Relaxed structures from a DFT study of Ta on Al's site in Al (Fm-3m)

They can include metastable forms and reference structures, such as a clean host or a free molecule. Learned potentials proposed many of the starting structures, and made any amorphous part.

A periodic cell (Al215Ta), relaxed in r2SCAN:
216
Lattice="0 11.9864 11.9864 11.9864 0 11.9864 11.9864 11.9864 0" pbc="T T T"
Ta 0 0 0
Al 1.986 1.986 0
Al 3.997 3.997 0
Al 5.993 5.993 0
Al 7.99 7.99 0
Al 10 10 0
Al 1.986 0 1.986
Al 0 1.986 1.986
Al 5.992 3.996 2
Al 3.996 5.992 2
Al 7.99 5.994 2
Al 5.994 7.99 2
Al 11.986 10 1.986
Al 10 11.986 1.986
Al 3.997 0 3.997
Al 5.992 2 3.996
Al 0 3.997 3.997
Al 3.986 3.986 3.986
Al 7.989 3.998 3.998
Al 2 5.992 3.996
Al 5.993 5.993 3.994
Al 9.987 5.994 3.996
Al 3.998 7.989 3.998
Al 8.001 8.001 3.986
Al 11.986 7.99 3.997
Al 5.994 9.987 3.996
Al 10.001 10.001 3.991
Al 13.972 10.001 3.991
Al 7.99 11.986 3.997
Al 11.986 11.986 4.031
Al 10.001 13.972 3.991
Al 13.972 13.972 3.991
Al 5.993 0 5.993
Al 3.996 2 5.992
Al 7.99 2 5.994
Al 2 3.996 5.992
Al 5.993 3.994 5.993
Al 9.987 3.996 5.994
Al 0 5.993 5.993
Al 3.994 5.993 5.993
Al 7.992 5.993 5.993
Al 11.986 5.993 5.993
Al 2 7.99 5.994
Al 5.993 7.992 5.993
Al 9.987 7.99 5.992
Al 3.996 9.987 5.994
Al 7.99 9.987 5.992
Al 11.986 9.987 6.009
Al 5.993 11.986 5.993
Al 9.987 11.986 6.009
Al 13.985 11.986 6.009
Al 11.986 13.985 6.009
Al 7.99 0 7.99
Al 5.994 2 7.99
Al 3.998 3.998 7.989
Al 8.001 3.986 8.001
Al 11.986 3.997 7.99
Al 2 5.994 7.99
Al 5.993 5.993 7.992
Al 9.987 5.992 7.99
Al 0 7.99 7.99
Al 3.986 8.001 8.001
Al 7.989 7.989 7.989
Al 11.986 7.989 7.989
Al 5.992 9.987 7.99
Al 9.987 9.987 7.992
Al 13.986 9.987 7.992
Al 3.997 11.986 7.99
Al 7.989 11.986 7.989
Al 11.986 11.986 8.002
Al 15.984 11.986 7.989
Al 9.987 13.986 7.992
Al 13.986 13.986 7.992
Al 11.986 15.984 7.989
Al 10 0 10
Al 11.986 1.986 10
Al 5.994 3.996 9.987
Al 10.001 3.991 10.001
Al 13.972 3.991 10.001
Al 3.996 5.994 9.987
Al 7.99 5.992 9.987
Al 11.986 6.009 9.987
Al 5.992 7.99 9.987
Al 9.987 7.992 9.987
Al 13.986 7.992 9.987
Al 0 10 10
Al 3.991 10.001 10.001
Al 7.992 9.987 9.987
Al 11.986 9.99 9.99
Al 15.981 9.987 9.987
Al 19.982 10.001 10.001
Al 1.986 11.986 10
Al 6.009 11.986 9.987
Al 9.99 11.986 9.99
Al 13.983 11.986 9.99
Al 17.964 11.986 9.987
Al 3.991 13.972 10.001
Al 7.992 13.986 9.987
Al 11.986 13.983 9.99
Al 15.981 13.986 9.987
Al 19.982 13.972 10.001
Al 9.987 15.981 9.987
Al 13.986 15.981 9.987
Al 11.986 17.964 9.987
Al 10.001 19.982 10.001
Al 13.972 19.982 10.001
Al 10 1.986 11.986
Al 7.99 3.997 11.986
Al 11.986 4.031 11.986
Al 5.993 5.993 11.986
Al 9.987 6.009 11.986
Al 13.985 6.009 11.986
Al 3.997 7.99 11.986
Al 7.989 7.989 11.986
Al 11.986 8.002 11.986
Al 15.984 7.989 11.986
Al 1.986 10 11.986
Al 6.009 9.987 11.986
Al 9.99 9.99 11.986
Al 13.983 9.99 11.986
Al 17.964 9.987 11.986
Al 4.031 11.986 11.986
Al 8.002 11.986 11.986
Al 11.986 11.986 11.986
Al 15.971 11.986 11.986
Al 19.942 11.986 11.986
Al 6.009 13.985 11.986
Al 9.99 13.983 11.986
Al 13.983 13.983 11.986
Al 17.964 13.985 11.986
Al 7.989 15.984 11.986
Al 11.986 15.971 11.986
Al 15.984 15.984 11.986
Al 9.987 17.964 11.986
Al 13.985 17.964 11.986
Al 11.986 19.942 11.986
Al 10.001 3.991 13.972
Al 13.972 3.991 13.972
Al 11.986 6.009 13.985
Al 9.987 7.992 13.986
Al 13.986 7.992 13.986
Al 3.991 10.001 13.972
Al 7.992 9.987 13.986
Al 11.986 9.99 13.983
Al 15.981 9.987 13.986
Al 19.982 10.001 13.972
Al 6.009 11.986 13.985
Al 9.99 11.986 13.983
Al 13.983 11.986 13.983
Al 17.964 11.986 13.985
Al 3.991 13.972 13.972
Al 7.992 13.986 13.986
Al 11.986 13.983 13.983
Al 15.981 13.986 13.986
Al 19.982 13.972 13.972
Al 9.987 15.981 13.986
Al 13.986 15.981 13.986
Al 17.981 15.983 13.986
Al 11.986 17.964 13.985
Al 15.983 17.981 13.986
Al 19.977 17.979 13.986
Al 10.001 19.982 13.972
Al 13.972 19.982 13.972
Al 17.979 19.977 13.986
Al 11.986 7.989 15.984
Al 9.987 9.987 15.981
Al 13.986 9.987 15.981
Al 7.989 11.986 15.984
Al 11.986 11.986 15.971
Al 15.984 11.986 15.984
Al 9.987 13.986 15.981
Al 13.986 13.986 15.981
Al 17.981 13.986 15.983
Al 11.986 15.984 15.984
Al 15.984 15.984 15.984
Al 19.987 15.972 15.972
Al 13.986 17.981 15.983
Al 17.98 17.98 15.981
Al 21.973 17.979 15.983
Al 15.972 19.987 15.972
Al 19.975 19.975 15.984
Al 17.979 21.973 15.983
Al 11.986 9.987 17.964
Al 9.987 11.986 17.964
Al 13.985 11.986 17.964
Al 11.986 13.985 17.964
Al 15.983 13.986 17.981
Al 19.977 13.986 17.979
Al 13.986 15.983 17.981
Al 17.98 15.981 17.98
Al 21.973 15.983 17.979
Al 15.981 17.98 17.98
Al 19.978 17.98 17.98
Al 13.986 19.977 17.979
Al 17.98 19.978 17.98
Al 21.973 19.977 17.981
Al 15.983 21.973 17.979
Al 19.977 21.973 17.981
Al 11.986 11.986 19.942
Al 10.001 10.001 19.982
Al 13.972 10.001 19.982
Al 10.001 13.972 19.982
Al 13.972 13.972 19.982
Al 17.979 13.986 19.977
Al 15.972 15.972 19.987
Al 19.975 15.984 19.975
Al 13.986 17.979 19.977
Al 17.98 17.98 19.978
Al 21.973 17.981 19.977
Al 15.984 19.975 19.975
Al 19.987 19.987 19.987
Al 17.981 21.973 19.977
Al 17.979 15.983 21.973
Al 15.983 17.979 21.973
Al 19.977 17.981 21.973
Al 17.981 19.977 21.973
